Relaxed structures from a DFT study of these cases:
- the reaction O-H* + Hf(NMe2)4 → O-Hf(NMe2)3* + HNMe2 (Hf(NMe2)4 = tetrakis(dimethylamido)hafnium) at a full inhibitor layer of acetic acid (bound by AcOH + OH* → C2H3O2* + H2O; 4.1 per nm²), less one molecule per cell, on amorphous TiO2 with 4.1 OH per nm²
- the reaction [C2H3O2]* + Hf(NMe2)4 → NMe2* + [C2H3O2]Hf(NMe2)3* (Hf(NMe2)4 = tetrakis(dimethylamido)hafnium) at a full inhibitor layer of acetic acid (bound by AcOH + OH* → C2H3O2* + H2O; 4.1 per nm²), less one molecule per cell, on amorphous TiO2 with 4.1 OH per nm²
- the reaction [C2H3O2]* + Hf(NMe2)4 → NMe2* + [C2H3O2]Hf(NMe2)3* (Hf(NMe2)4 = tetrakis(dimethylamido)hafnium) at a full inhibitor layer of acetic acid (bound by AcOH + OH* → C2H3O2* + H2O; 4.1 per nm²) on amorphous TiO2 with 4.1 OH per nm²
- tetrakis(dimethylamido)hafnium adsorbed on a full inhibitor layer of acetic acid (bound by AcOH + OH* → C2H3O2* + H2O; 4.1 per nm²) on amorphous TiO2 with 4.1 OH per nm²
- tetrakis(dimethylamido)hafnium adsorbed on a full inhibitor layer of acetic acid (bound by AcOH + OH* → C2H3O2* + H2O; 4.1 per nm²), less one molecule per cell, on amorphous TiO2 with 4.1 OH per nm²

They can include metastable forms and reference structures, such as a clean host or a free molecule. Learned potentials proposed many of the starting structures, and made any amorphous part.

A slab (C20H42HfN4O81Ti36), relaxed in r2SCAN+rVV10 with the first 47 atoms held:
184
Lattice="13 0 0 -6.5 11.2583 0 0 0 32.5" pbc="T T F"
O 7.145 3.862 6
O -3.152 5.491 6.403
O 4.19 3.112 6.476
O 3.922 0.177 6.751
Ti 8.773 4.061 6.781
O -2.293 8.465 6.923
O 9.6 2.466 7.042
Ti 5.65 3.967 7.07
Ti -2.344 6.75 7.476
Ti 3.905 1.723 7.724
O 5.365 5.664 7.66
Ti -2.189 10.043 7.885
O -0.652 6.258 7.987
Ti 9.406 1.253 8.396
O 8.118 4.448 8.43
O 4.618 8.38 8.356
O 4.009 11.092 8.418
O 5.609 2.754 8.466
O 7.615 0.843 8.588
O 2.293 1.978 8.579
O -0.467 9.516 8.633
O -3.709 9.711 8.83
Ti 5.281 6.845 9.042
O 4.681 0.531 9.054
O -3.212 6.684 9.059
O 7.301 7.459 9.077
O 1.489 4.777 9.332
O 6.505 10.214 9.358
Ti 4.756 9.804 9.48
Ti 6.247 1.338 9.596
Ti 8.244 5.801 9.605
Ti 0.101 5.889 9.558
Ti -5.105 9.102 9.731
O 9.809 2.031 9.945
O 3.756 6.204 9.909
Ti 1.299 1.832 10.098
Ti 0.307 9.35 10.187
O 2.165 9.78 10.227
O -0.526 1.768 10.281
O 6.402 5.481 10.282
O 0.693 7.411 10.531
Ti 2.87 4.807 10.566
O -1.097 5.112 10.661
O 4.293 3.589 10.766
O 5.373 8.192 10.752
O -0.17 11.157 10.923
O 1.778 0.325 10.963
O 8.926 4.909 11.096
Ti 10.961 1.384 11.172
O 6.765 2.582 11.192
O 4.355 10.714 11.244
O 1.824 3.097 11.306
O -1.331 8.917 11.318
O -4.412 8.709 11.407
Ti 5.793 4.268 11.452
Ti -2.434 4.765 11.803
Ti 2.638 10.177 11.932
O 1.954 5.518 12.114
O 8.816 0.754 12.239
O 10.878 2.885 12.236
Ti -2.84 8.516 12.226
O 4.686 5.739 12.311
Ti 1.551 7.345 12.341
O 3.143 8.136 12.25
O 0.93 9.319 12.345
O -2.511 6.663 12.39
Ti 5.149 7.675 12.415
Ti 2.357 0.225 12.71
Ti -0.673 10.374 12.733
Ti 7.475 1.838 12.801
O -2.573 10.515 12.75
O 6.846 7.206 12.943
Ti 1.828 3.538 13.16
O 6.116 4.037 13.417
O 6.288 0.724 13.502
O 5.556 9.288 13.488
O 11.431 0.902 13.628
O 2.316 1.811 13.565
O -5.152 10.407 13.645
O 0.173 3.73 13.694
O -2.316 4.634 13.714
Ti 7.504 8.586 13.921
O -3.633 8.173 13.986
O 3.03 9.984 14.049
Ti -1.409 2.801 14.096
Ti 4.631 5.175 14.086
Ti -2.936 6.296 14.22
O 1.321 7.488 14.224
O -0.815 9.233 14.246
O 8.205 2.695 14.309
O 3.128 4.291 14.294
O 4.244 7.073 14.409
Ti 4.798 10.609 14.557
O 8.425 5.637 14.739
Ti 2.869 8.372 14.971
Ti 7.254 4.321 15.07
O -1.412 6.645 15.155
O 0.029 2.015 15.505
Ti -0.383 8.038 15.51
O 10.597 2.893 15.575
O 5.808 5.516 15.574
O 7.01 8.14 15.629
O 6.307 11.054 15.722
C 0.418 0.906 15.912
O 5.853 2.89 15.896
H 2.508 1.047 15.997
O 4.402 8.959 15.956
Ti 8.95 2.324 16.118
Ti 5.456 7.392 16.056
O 10.215 0.336 16.228
H -2.554 10.255 16.15
H -3.667 8.231 16.285
O 1.524 9.204 16.337
O 2.757 6.81 16.471
O 7.263 1.306 16.6
O 8.191 3.812 16.634
H 1.989 4.224 16.562
C 1.693 0.847 16.698
C 6.17 1.972 16.687
H -0.914 10.49 16.776
H -1.33 5.091 17.014
C 1.753 6.245 16.971
O 0.599 6.821 17.029
N -1.682 8.523 16.97
C -1.858 9.978 16.952
H -2.957 6.831 17.127
C -3.014 7.919 17.101
H -4.668 11.131 17.16
C 10.459 0.729 17.421
H 1.705 1.644 17.443
H 4.253 1.529 17.514
C 1.891 4.847 17.458
C 1.59 9.327 17.625
H 3.742 9.403 17.772
O 9.725 1.644 17.896
C 5.27 1.715 17.855
H 10.232 4.567 17.91
O 5.54 7.073 17.876
H -2.259 10.322 17.913
H 5.52 10.57 17.923
H 1.015 4.538 18.019
H 2.813 4.749 18.031
C -1.69 4.768 17.991
H -3.485 8.251 18.034
H -1.216 3.799 18.219
C 11.581 0.237 18.276
H 12.343 1.022 18.279
H 7.824 5.716 18.313
O 0.541 9.387 18.299
H 5.244 2.641 18.437
C 2.862 9.298 18.384
H 5.627 0.893 18.468
C 5.749 5.994 18.649
O 4.877 5.197 18.9
H 2.879 8.314 18.868
N -1.402 5.752 19.008
Hf -0.585 7.618 18.985
C 7.157 5.907 19.158
H 2.801 10.034 19.183
H 11.222 0.149 19.3
H 7.45 6.86 19.598
H 7.252 5.1 19.88
H 1.024 5.155 20.113
N -1.851 8.739 20.145
H -0.613 10.443 20.202
C -1.764 5.254 20.324
N 0.978 7.249 20.29
H -3.388 7.315 20.292
H -3.941 8.997 20.335
H -2.343 10.789 20.325
H -2.841 5.037 20.396
H 2.582 5.88 20.541
H -1.229 4.32 20.555
C -1.553 10.077 20.616
C 1.493 5.952 20.688
C -3.136 8.313 20.652
H 1.162 9.262 20.889
H -1.513 5.978 21.106
C 1.487 8.265 21.189
H 2.589 8.271 21.223
H -1.478 10.115 21.713
H 1.298 5.755 21.754
H -3.155 8.291 21.754
H 1.14 8.097 22.22

A slab (C20H42HfN4O81Ti36), relaxed in r2SCAN+rVV10 with the first 47 atoms held:
184
Lattice="13 0 0 -6.5 11.2583 0 0 0 32.5" pbc="T T F"
O 7.145 3.862 6
O -3.152 5.491 6.403
O 4.19 3.112 6.476
O 3.922 0.177 6.751
Ti 8.773 4.061 6.781
O -2.293 8.465 6.923
O 9.6 2.466 7.042
Ti 5.65 3.967 7.07
Ti -2.344 6.75 7.476
Ti 3.905 1.723 7.724
O 5.365 5.664 7.66
Ti -2.189 10.043 7.885
O -0.652 6.258 7.987
Ti 9.406 1.253 8.396
O 8.118 4.448 8.43
O 4.618 8.38 8.356
O 4.009 11.092 8.418
O 5.609 2.754 8.466
O 7.615 0.843 8.588
O 2.293 1.978 8.579
O -0.467 9.516 8.633
O -3.709 9.711 8.83
Ti 5.281 6.845 9.042
O 4.681 0.531 9.054
O -3.212 6.684 9.059
O 7.301 7.459 9.077
O 1.489 4.777 9.332
O 6.505 10.214 9.358
Ti 4.756 9.804 9.48
Ti 6.247 1.338 9.596
Ti 8.244 5.801 9.605
Ti 0.101 5.889 9.558
Ti -5.105 9.102 9.731
O 9.809 2.031 9.945
O 3.756 6.204 9.909
Ti 1.299 1.832 10.098
Ti 0.307 9.35 10.187
O 2.165 9.78 10.227
O -0.526 1.768 10.281
O 6.402 5.481 10.282
O 0.693 7.411 10.531
Ti 2.87 4.807 10.566
O -1.097 5.112 10.661
O 4.293 3.589 10.766
O 5.373 8.192 10.752
O -0.17 11.157 10.923
O 1.778 0.325 10.963
O 8.926 4.909 11.095
Ti 10.961 1.382 11.171
O 6.762 2.585 11.192
O 4.355 10.713 11.243
O 1.825 3.096 11.307
O -1.331 8.915 11.317
O -4.421 8.71 11.412
Ti 5.79 4.27 11.455
Ti -2.434 4.764 11.802
Ti 2.639 10.172 11.93
O 1.955 5.516 12.116
O 8.813 0.75 12.24
O 10.874 2.884 12.235
O 3.145 8.135 12.234
Ti -2.841 8.514 12.219
O 4.681 5.74 12.314
Ti 1.555 7.346 12.344
O 0.93 9.315 12.344
O -2.511 6.661 12.388
Ti 5.143 7.675 12.413
Ti 2.364 0.23 12.708
Ti -0.672 10.367 12.74
Ti 7.47 1.831 12.797
O -2.573 10.509 12.752
O 6.843 7.203 12.938
Ti 1.83 3.542 13.162
O 6.109 4.041 13.424
O 6.281 0.724 13.502
O 5.556 9.292 13.476
O 11.428 0.901 13.623
O 2.329 1.817 13.564
O -5.154 10.417 13.637
O 0.172 3.725 13.684
O -2.317 4.633 13.714
Ti 7.507 8.592 13.896
O -3.634 8.172 13.976
Ti -1.41 2.796 14.09
Ti 4.626 5.183 14.092
O 3.025 9.976 14.052
Ti -2.935 6.295 14.217
O 1.333 7.489 14.227
O 8.193 2.692 14.304
O 3.125 4.299 14.308
O -0.8 9.236 14.255
O 4.251 7.08 14.418
Ti 4.795 10.604 14.552
O 8.422 5.633 14.733
Ti 2.872 8.379 14.999
Ti 7.252 4.323 15.069
O -1.406 6.647 15.146
O 0.025 2.015 15.501
Ti -0.368 8.027 15.512
O 10.587 2.883 15.565
O 5.803 5.514 15.589
O 7.016 8.153 15.61
O 6.303 11.055 15.717
C 0.415 0.906 15.906
O 5.839 2.891 15.921
O 4.41 8.974 15.948
H 2.505 1.044 15.983
Ti 8.944 2.313 16.105
Ti 5.478 7.402 16.052
O 10.204 0.336 16.223
H -3.639 8.284 16.227
H -2.485 10.292 16.173
O 1.528 9.18 16.375
O 2.78 6.805 16.492
O 7.252 1.291 16.589
O 8.185 3.8 16.63
C 1.692 0.846 16.687
C 6.164 1.958 16.691
H -0.845 10.469 16.816
H 2.392 4.249 16.855
H -1.267 5.069 16.957
C 1.782 6.247 17.016
O 0.612 6.784 17.021
N -1.667 8.52 16.963
C -1.803 9.978 16.974
H -2.994 6.864 17.093
C -3.018 7.953 17.061
H -4.668 11.131 17.151
C 10.447 0.727 17.417
H 1.707 1.644 17.431
H 4.26 1.446 17.518
C 1.966 4.899 17.625
H 10.224 4.568 17.738
C 1.605 9.277 17.668
H 3.749 9.414 17.778
O 9.709 1.639 17.893
C 5.268 1.677 17.861
C -1.704 4.748 17.901
O 5.583 7.177 17.877
H -2.204 10.309 17.939
H 5.515 10.575 17.914
H 1.022 4.5 17.984
H -3.504 8.303 17.978
H -1.266 3.771 18.165
C 11.571 0.239 18.271
H 12.329 1.028 18.276
H 6.844 4.872 18.349
H 5.202 2.601 18.441
H 2.688 4.981 18.439
O 0.561 9.308 18.352
C 2.887 9.262 18.406
H 5.651 0.875 18.484
N -1.482 5.726 18.94
C 5.391 6.334 18.896
H 2.966 8.264 18.859
Hf -0.624 7.567 18.994
C 6.6 5.503 19.208
H 2.821 9.973 19.226
H 11.214 0.144 19.294
H 7.461 6.156 19.361
O 4.344 6.283 19.498
H 6.426 4.892 20.09
H -3.554 7.365 20.106
N -1.921 8.686 20.123
H 0.75 5.037 20.241
H 9.937 5.05 20.186
C -1.979 5.238 20.217
H -3.997 9.075 20.227
N 0.88 7.135 20.339
H -0.578 10.295 20.343
H -2.285 10.75 20.405
H -1.495 4.29 20.493
C -3.256 8.32 20.539
C -1.56 9.97 20.69
H 2.303 5.654 20.835
C 1.217 5.815 20.843
H 1.273 9.144 20.85
H -1.781 5.953 21.021
H 2.59 8.019 21.225
C 1.496 8.133 21.194
H -3.334 8.233 21.634
H -1.538 9.942 21.79
H 0.876 5.686 21.883
H 1.133 8.047 22.23

A slab (C18H40HfN4O80Ti36), relaxed in r2SCAN+rVV10 with the first 47 atoms held:
179
Lattice="13 0 0 -6.5 11.2583 0 0 0 30" pbc="T T F"
O 7.145 3.862 6
O -3.152 5.491 6.403
O 4.19 3.112 6.476
O 3.922 0.177 6.751
Ti 8.773 4.061 6.781
O -2.293 8.465 6.923
O 9.6 2.466 7.042
Ti 5.65 3.967 7.07
Ti -2.344 6.75 7.475
Ti 3.905 1.723 7.724
O 5.365 5.664 7.66
Ti -2.189 10.043 7.885
O -0.652 6.258 7.987
Ti 9.406 1.253 8.396
O 8.118 4.448 8.43
O 4.618 8.38 8.356
O 4.009 11.092 8.418
O 5.609 2.754 8.466
O 7.615 0.843 8.588
O 2.293 1.978 8.579
O -0.467 9.516 8.633
O -3.709 9.711 8.83
Ti 5.281 6.845 9.042
O 4.681 0.531 9.054
O -3.212 6.684 9.059
O 7.301 7.459 9.077
O 1.489 4.777 9.332
O 6.505 10.214 9.357
Ti 4.756 9.804 9.48
Ti 6.247 1.338 9.596
Ti 8.244 5.801 9.605
Ti 0.101 5.889 9.558
Ti -5.105 9.102 9.731
O 9.809 2.031 9.945
O 3.756 6.204 9.909
Ti 1.299 1.832 10.098
Ti 0.307 9.35 10.187
O 2.165 9.78 10.227
O -0.526 1.768 10.281
O 6.402 5.481 10.282
O 0.693 7.411 10.531
Ti 2.87 4.807 10.566
O -1.097 5.112 10.661
O 4.293 3.589 10.766
O 5.373 8.192 10.752
O -0.17 11.157 10.923
O 1.778 0.325 10.963
O 8.949 4.962 11.123
Ti 10.962 1.411 11.186
O 6.762 2.585 11.208
O 4.348 10.741 11.241
O 1.827 3.092 11.312
O -1.361 8.942 11.304
O -4.38 8.701 11.396
Ti 5.788 4.28 11.456
Ti -2.417 4.822 11.848
Ti 2.639 10.196 11.927
O 1.958 5.507 12.101
O 8.815 0.789 12.239
O 10.857 2.931 12.247
O 3.145 8.164 12.202
O 4.687 5.737 12.285
Ti 1.575 7.336 12.272
Ti -2.848 8.532 12.284
O 0.919 9.331 12.336
Ti 5.152 7.684 12.429
O -2.451 6.693 12.474
Ti 2.31 0.201 12.743
Ti -0.687 10.376 12.67
Ti 7.483 1.857 12.812
O -2.592 10.531 12.785
O 6.811 7.208 13.021
Ti 1.828 3.52 13.164
O 6.14 4.09 13.435
O 6.292 0.715 13.478
O 5.533 9.312 13.503
O 11.421 0.943 13.615
O 2.308 1.802 13.581
O 0.161 3.71 13.678
O -5.179 10.417 13.732
O -2.304 4.664 13.785
O -3.701 8.156 14.026
O 3.009 10.006 13.983
Ti -1.435 2.833 14.1
Ti 4.605 5.227 14.078
O 1.25 7.391 14.126
Ti 7.429 8.584 14.066
O -0.885 9.085 14.131
O 3.126 4.297 14.288
Ti -3.007 6.325 14.298
O 4.169 7.084 14.327
O 8.173 2.714 14.36
Ti 4.75 10.63 14.535
O 8.393 5.615 14.859
Ti 2.915 8.393 14.952
Ti 7.165 4.327 15.123
Ti -0.258 7.869 15.258
O -1.685 6.785 15.437
O -0.011 2.062 15.543
O 10.541 2.837 15.612
O 5.729 5.468 15.631
H 4.023 1.127 15.698
O 6.937 8.153 15.722
O 5.836 2.808 15.789
H -1.399 10.964 15.832
O 6.137 11.122 15.832
O 4.293 9.03 15.931
C 0.274 0.959 16.037
O 9.997 0.311 16.118
C 6.055 1.605 16.086
Ti 8.921 2.29 16.124
O 1.364 9.168 16.125
C 4.873 0.696 16.222
O 7.215 1.128 16.309
Ti 5.342 7.354 16.268
O 2.908 6.932 16.472
O 0.737 6.475 16.618
H -4.466 11.244 16.71
O 8.15 3.802 16.78
H 2.655 4.228 16.843
C 1.933 6.195 16.852
C 1.429 0.849 16.987
H 2.024 1.758 16.981
H -3.775 6.879 16.977
O -0.589 8.88 17.021
H -0.966 4.066 17.203
H -2.22 5.283 17.197
C 0.6 9.273 17.153
H 4.626 0.59 17.283
C 10.035 0.386 17.393
C 2.291 4.943 17.589
O 9.356 1.32 17.918
C -1.617 4.659 17.858
O 5.473 7.163 17.91
H -4.245 8.32 17.88
H 1.043 0.671 17.994
C -3.927 7.279 17.976
H 5.376 10.803 18.007
H 1.424 4.525 18.094
H 7.168 6.566 18.108
H 4.066 9.688 18.056
H 3.11 5.14 18.281
C 4.32 10.726 18.262
H 1.318 10.855 18.337
H 5.222 2.971 18.419
H -0.971 5.331 18.448
C 1.091 9.793 18.446
H 5.93 4.571 18.524
H -2.988 7.234 18.53
N 10.558 3.818 18.698
N 8.034 6.487 18.669
H 2.009 9.273 18.721
H -1.123 2.183 18.764
Hf 8.599 4.288 18.968
C 5.806 3.629 19.08
H 0.332 9.658 19.212
H 4.155 10.983 19.305
C -1.646 2.877 19.44
N 7.079 3.048 19.448
H 6.413 1.058 19.568
H 7.264 8.157 19.703
C 7.649 7.16 19.932
H -0.873 3.386 20.038
H 5.186 3.86 19.962
H 10.735 2.289 20.121
C 6.952 1.812 20.163
H 7.938 1.407 20.403
H 6.864 6.591 20.426
H 8.514 7.225 20.589
H -2.054 5.328 20.683
N 8.978 4.643 20.973
H 6.395 1.932 21.106
C -2.786 5.202 21.482
H 7.083 4.118 21.709
H -2.947 6.186 21.953
C 8.029 4.529 22.061
H -2.338 4.56 22.257
H 7.825 5.506 22.529
H 8.411 3.876 22.861

A slab (C18H40HfN4O80Ti36), relaxed in r2SCAN+rVV10 with the first 47 atoms held:
179
Lattice="13 0 0 -6.5 11.2583 0 0 0 30" pbc="T T F"
O 7.145 3.862 6
O -3.152 5.491 6.403
O 4.19 3.112 6.476
O 3.922 0.177 6.751
Ti 8.773 4.061 6.781
O -2.293 8.465 6.923
O 9.6 2.466 7.042
Ti 5.65 3.967 7.069
Ti -2.344 6.75 7.475
Ti 3.905 1.723 7.724
O 5.365 5.664 7.66
Ti -2.189 10.043 7.885
O -0.652 6.258 7.987
Ti 9.406 1.253 8.396
O 8.118 4.448 8.43
O 4.618 8.38 8.356
O 4.009 11.092 8.418
O 5.609 2.754 8.466
O 7.615 0.843 8.588
O 2.293 1.978 8.579
O -0.467 9.516 8.633
O -3.709 9.711 8.83
Ti 5.281 6.845 9.042
O 4.681 0.531 9.054
O -3.212 6.684 9.059
O 7.301 7.459 9.077
O 1.489 4.777 9.332
O 6.505 10.214 9.357
Ti 4.756 9.804 9.48
Ti 6.247 1.338 9.596
Ti 8.244 5.801 9.605
Ti 0.101 5.889 9.558
Ti -5.105 9.102 9.731
O 9.809 2.031 9.945
O 3.756 6.204 9.909
Ti 1.299 1.832 10.098
Ti 0.307 9.35 10.187
O 2.165 9.78 10.227
O -0.526 1.768 10.281
O 6.402 5.481 10.282
O 0.693 7.411 10.531
Ti 2.87 4.807 10.566
O -1.097 5.112 10.661
O 4.293 3.589 10.766
O 5.373 8.192 10.752
O -0.17 11.157 10.923
O 1.778 0.325 10.963
O 8.952 4.961 11.119
Ti 10.959 1.41 11.188
O 6.766 2.585 11.181
O 4.357 10.731 11.241
O 1.827 3.09 11.31
O -1.357 8.936 11.301
O -4.369 8.708 11.397
Ti 5.788 4.272 11.452
Ti -2.417 4.821 11.852
Ti 2.649 10.185 11.929
O 1.953 5.508 12.098
O 8.828 0.766 12.225
O 10.85 2.924 12.254
O 4.681 5.755 12.299
Ti 1.569 7.332 12.285
O 3.155 8.144 12.251
Ti -2.835 8.528 12.285
O 0.931 9.324 12.337
Ti 5.15 7.683 12.418
O -2.469 6.692 12.487
Ti 2.319 0.202 12.73
Ti -0.682 10.366 12.684
Ti 7.481 1.836 12.779
O -2.586 10.533 12.785
O 6.844 7.228 12.961
Ti 1.813 3.514 13.164
O 6.089 4.047 13.404
O 6.298 0.699 13.478
O 5.529 9.293 13.517
O 11.42 0.925 13.617
O 2.289 1.789 13.584
O 0.158 3.719 13.685
O -5.188 10.397 13.688
O -2.291 4.674 13.783
O -3.708 8.165 14.035
Ti 7.448 8.578 14.005
O 3.025 9.991 14.014
Ti -1.447 2.838 14.118
Ti 4.613 5.165 14.068
O 1.268 7.388 14.14
O -0.884 9.073 14.122
O 8.177 2.702 14.284
O 3.105 4.292 14.287
Ti -3.02 6.312 14.32
O 4.239 7.066 14.405
Ti 4.774 10.643 14.551
O 8.354 5.597 14.754
Ti 2.9 8.392 14.965
Ti 7.194 4.277 15.121
Ti -0.27 7.864 15.284
O -1.676 6.784 15.439
O -0.031 2.05 15.529
O 10.537 2.855 15.6
O 5.716 5.443 15.625
H 4.031 1.047 15.666
O 5.808 2.747 15.7
O 6.881 8.073 15.686
O 6.201 11.099 15.812
H -1.383 10.9 15.852
C 0.318 0.954 15.998
C 6.046 1.562 16.036
O 4.309 8.954 15.98
O 10.074 0.275 16.142
Ti 8.896 2.266 16.1
Ti 5.354 7.309 16.128
O 1.407 9.185 16.1
C 4.882 0.642 16.207
O 7.221 1.105 16.267
O 2.864 6.871 16.507
H 2.156 0.059 16.552
O 0.681 6.48 16.585
O 8.088 3.717 16.659
H -3.865 7.447 16.705
H 2.083 1.827 16.819
C 1.861 6.129 16.797
C 1.532 0.893 16.869
O -0.529 8.922 17.03
H 3.039 4.364 17.066
C 0.657 9.326 17.135
H 4.635 0.575 17.271
H 1.268 4.144 17.253
C 10.192 0.49 17.396
C 2.115 4.801 17.44
H -5.125 9.46 17.503
H 9.191 6.014 17.753
C -3.78 7.107 17.75
H 1.235 0.691 17.901
O 9.515 1.448 17.878
H 4.869 10.015 17.886
O 5.276 7.141 17.992
H -2.786 7.429 18.098
H 5.745 3.418 18.195
H 4.377 7.239 18.331
H 1.185 11.008 18.264
C 4.58 10.972 18.305
C 1.175 9.921 18.384
H 11.979 0.31 18.478
H 2.214 4.943 18.52
C -4.875 9.092 18.508
H 4.734 4.803 18.589
N 8.157 7.651 18.551
H 2.198 9.587 18.551
H -3.908 9.539 18.801
C 5.437 4.085 19.014
H 7.363 9.488 19.196
H 0.536 9.655 19.222
H 7.892 3.137 19.292
H 4.088 10.865 19.271
N 6.572 4.758 19.601
H 4.894 3.47 19.753
Hf 6.798 6.783 19.808
C 7.528 3.788 20.1
H 3.699 6.496 20.094
H 3.215 8.213 20.169
H 8.389 4.29 20.544
H -3.204 7.591 20.572
C 3.833 7.43 20.656
N 5.222 7.788 20.759
H 7.08 3.138 20.869
H 4.883 9.811 21.319
N 8.051 6.823 21.429
C -3.56 7.201 21.526
H 3.373 7.257 21.643
C 5.402 8.898 21.664
H -2.921 6.345 21.803
H 6.462 9.136 21.772
H -3.4 7.972 22.298
H 6.508 6.047 22.626
C 7.562 6.328 22.7
H 5.008 8.677 22.67
H 8.123 5.441 23.035
H 7.65 7.085 23.496

A slab (C18H40HfN4O80Ti36), relaxed in r2SCAN+rVV10 with the first 47 atoms held:
179
Lattice="13 0 0 -6.5 11.2583 0 0 0 30" pbc="T T F"
O 7.145 3.862 6
O -3.152 5.491 6.403
O 4.19 3.112 6.476
O 3.922 0.177 6.751
Ti 8.773 4.061 6.781
O -2.293 8.465 6.923
O 9.6 2.466 7.042
Ti 5.65 3.967 7.069
Ti -2.344 6.75 7.475
Ti 3.905 1.723 7.724
O 5.365 5.664 7.66
Ti -2.189 10.043 7.885
O -0.652 6.258 7.987
Ti 9.406 1.253 8.396
O 8.118 4.448 8.43
O 4.618 8.38 8.356
O 4.009 11.092 8.418
O 5.609 2.754 8.466
O 7.615 0.843 8.588
O 2.293 1.978 8.579
O -0.467 9.516 8.633
O -3.709 9.711 8.83
Ti 5.281 6.845 9.042
O 4.681 0.531 9.054
O -3.212 6.684 9.059
O 7.301 7.459 9.077
O 1.489 4.777 9.332
O 6.505 10.214 9.357
Ti 4.756 9.804 9.48
Ti 6.247 1.338 9.596
Ti 8.244 5.801 9.605
Ti 0.101 5.889 9.558
Ti -5.105 9.102 9.731
O 9.809 2.031 9.945
O 3.756 6.204 9.909
Ti 1.299 1.832 10.098
Ti 0.307 9.35 10.187
O 2.165 9.78 10.227
O -0.526 1.768 10.281
O 6.402 5.481 10.282
O 0.693 7.411 10.531
Ti 2.87 4.807 10.566
O -1.097 5.112 10.661
O 4.293 3.589 10.766
O 5.373 8.192 10.752
O -0.17 11.157 10.923
O 1.778 0.325 10.963
O 8.955 4.956 11.119
Ti 10.959 1.407 11.185
O 6.767 2.585 11.186
O 4.359 10.732 11.241
O 1.823 3.089 11.314
O -1.354 8.936 11.302
O -4.387 8.709 11.405
Ti 5.786 4.279 11.457
Ti -2.413 4.812 11.851
Ti 2.652 10.165 11.93
O 1.947 5.503 12.101
O 8.83 0.756 12.235
O 3.145 8.142 12.193
O 10.861 2.914 12.263
O 4.671 5.745 12.288
Ti 1.567 7.33 12.284
Ti -2.839 8.523 12.273
O 0.927 9.325 12.338
Ti 5.14 7.676 12.418
O -2.462 6.689 12.471
Ti 2.326 0.21 12.73
Ti -0.681 10.372 12.682
Ti 7.491 1.834 12.776
O -2.584 10.526 12.783
O 6.827 7.206 12.96
Ti 1.824 3.517 13.169
O 6.112 4.083 13.411
O 6.297 0.707 13.474
O 5.531 9.293 13.505
O 11.408 0.916 13.65
O 2.319 1.798 13.584
O 0.169 3.696 13.713
O -5.188 10.421 13.694
O -2.281 4.676 13.783
O -3.695 8.168 14.016
Ti 7.45 8.586 13.97
O 3.024 9.948 14.023
Ti -1.438 2.822 14.13
Ti 4.608 5.201 14.076
O 1.258 7.39 14.143
O -0.87 9.094 14.144
O 8.185 2.718 14.282
O 3.115 4.297 14.29
Ti -3.008 6.317 14.307
O 4.198 7.075 14.368
Ti 4.757 10.616 14.559
O 8.389 5.627 14.851
Ti 2.922 8.357 15.014
Ti 7.189 4.297 15.115
Ti -0.26 7.872 15.282
O -1.71 6.819 15.46
O -0.012 2.009 15.556
O 10.55 2.868 15.618
O 5.732 5.459 15.624
O 6.947 8.111 15.644
H 4.027 1.063 15.653
O 5.81 2.762 15.696
H -1.387 10.914 15.843
O 6.168 11.063 15.841
C 0.309 0.904 16.021
C 6.046 1.575 16.028
O 4.318 8.958 16.007
Ti 8.897 2.279 16.086
O 1.388 9.158 16.134
O 10.04 0.286 16.158
C 4.877 0.657 16.197
Ti 5.421 7.34 16.209
O 7.218 1.112 16.257
O 2.874 6.832 16.516
H -4.374 11.215 16.547
O 0.681 6.478 16.591
O 8.078 3.716 16.67
C 1.859 6.107 16.796
C 1.522 0.795 16.894
H 2.097 1.716 16.874
H 3.005 4.318 17.036
H -3.429 8.552 17.07
O -0.556 8.908 17.05
H 1.232 4.122 17.213
C 0.629 9.317 17.158
H 4.629 0.593 17.261
H 8.113 6.717 17.285
C 10.145 0.495 17.413
C 2.087 4.763 17.418
H -2.516 6.385 17.675
H -5.024 9.027 17.689
H 1.214 0.572 17.918
O 9.488 1.471 17.89
O 5.736 7.195 17.905
C -4.121 8.462 17.913
H 4.647 9.933 17.965
H 5.557 3.381 18.195
N 8.517 7.051 18.159
H 1.174 11.02 18.245
C 4.495 10.944 18.331
H 11.97 0.173 18.396
H 9.409 5.167 18.396
C -3.293 6.214 18.424
C 1.134 9.939 18.399
H 2.186 4.887 18.5
H 4.653 4.852 18.545
H 2.144 9.581 18.599
H -3.638 8.875 18.797
C 5.287 4.086 18.993
H 0.471 9.713 19.231
H 7.667 2.973 19.343
H 3.683 6.879 19.338
H 4.057 10.96 19.327
H -2.903 6.447 19.411
N 6.466 4.686 19.578
H 4.689 3.541 19.742
Hf 6.699 6.694 19.679
C 7.358 3.683 20.123
H 3.282 8.431 20.081
C 3.756 7.452 20.265
H 8.261 4.142 20.528
H -3.371 8.389 20.641
N 5.131 7.606 20.681
H 6.88 3.106 20.931
H 3.145 6.949 21.032
N 8.103 7.038 21.148
C -3.738 7.817 21.491
H 4.741 9.442 21.651
H -2.909 7.184 21.845
C 5.201 8.459 21.846
H 6.749 5.714 22.106
H 6.237 8.629 22.14
C 7.665 6.281 22.314
H -3.954 8.532 22.302
H 8.43 5.56 22.635
H 4.664 8.029 22.709
H 7.444 6.937 23.169
